Computed properties of Na2Li2Cd2Se3S (C2)

This crystal was modelled from RbLiCdS2 (I-4m2; itself a constructed crystal) by replacing 75% of the S by Se in an ordered pattern, then replacing Rb by Na.

r2SCAN: meta-GGA DFT (our DFT code), gave the structure
HSE06: hybrid DFT (our DFT code), at the r2SCAN geometry
PBEsol: plane-wave DFT (our DFT code), relaxed for itself

Computing times, on virtual CPUs of a shared Intel Xeon server
Method | k-points | One run
r2SCAN (our DFT code) | 5×4×5 | 2.2 min on 2 CPUs
PBEsol (our DFT code) | 5×4×5 | 3.1 min on 1 CPU
mBEEF (VASP) | 5×4×5 | not given
r2SCAN+D3(BJ) (our DFT code) | 5×4×5 | 1.8 min on 2 CPUs
HSE06 (our DFT code) | 3×3×3 | 4.2 min on 1 CPU
HISS+SOC (our DFT code) | 3×3×3 | 11 min on 4 CPUs
One run is the wall time to compute the 10-atom cell from scratch, at fixed geometry with those k-points, plus any analysis of its bands, orbitals and charges, which differs between methods.

A machine-learned potential finds that this structure, once disturbed, distorts and gains at least 56 meV per atom. The formation energy's elemental references include the S8 molecule.

data_Na2Li2Cd2Se3S
_symmetry_space_group_name_H-M 'C2'
_symmetry_Int_Tables_number 5
_cell_length_a 5.882
_cell_length_b 13.63
_cell_length_c 5.885
_cell_angle_alpha 90
_cell_angle_beta 90.02
_cell_angle_gamma 90
loop_
_atom_site_label
_atom_site_fract_x
_atom_site_fract_y
_atom_site_fract_z
Li1 0.2552 0.2476 0.2466
Se1 0 0.372 0
Se2 0 0.8685 0.5
Se3 0 0.1304 0.5
S1 0 0.6435 0
Na1 0 0.9946 0
Na2 0 0.4958 0.5
Cd1 0.2514 0.75 0.2485

At 0 K, r2SCAN finds it unstable, with imaginary vibration at the zone centre (down to 50i cm⁻¹).

Property | Method and value
Band gap (eV) | r2SCAN gives 1.62, HSE06 gives 1.95, PBEsol gives 1.00
Formation energy (eV/atom) | r2SCAN gives −1.053, PBEsol gives −0.889
Volume per atom (Å³) | r2SCAN gives 23.59, PBEsol gives 22.75
Harmonic-mean electron mass (m_e) | r2SCAN gives 0.189, PBEsol gives 0.144
Harmonic-mean hole mass (m_e) | r2SCAN gives 0.64, PBEsol gives 0.34

In r2SCAN the valence edge is mainly Se p.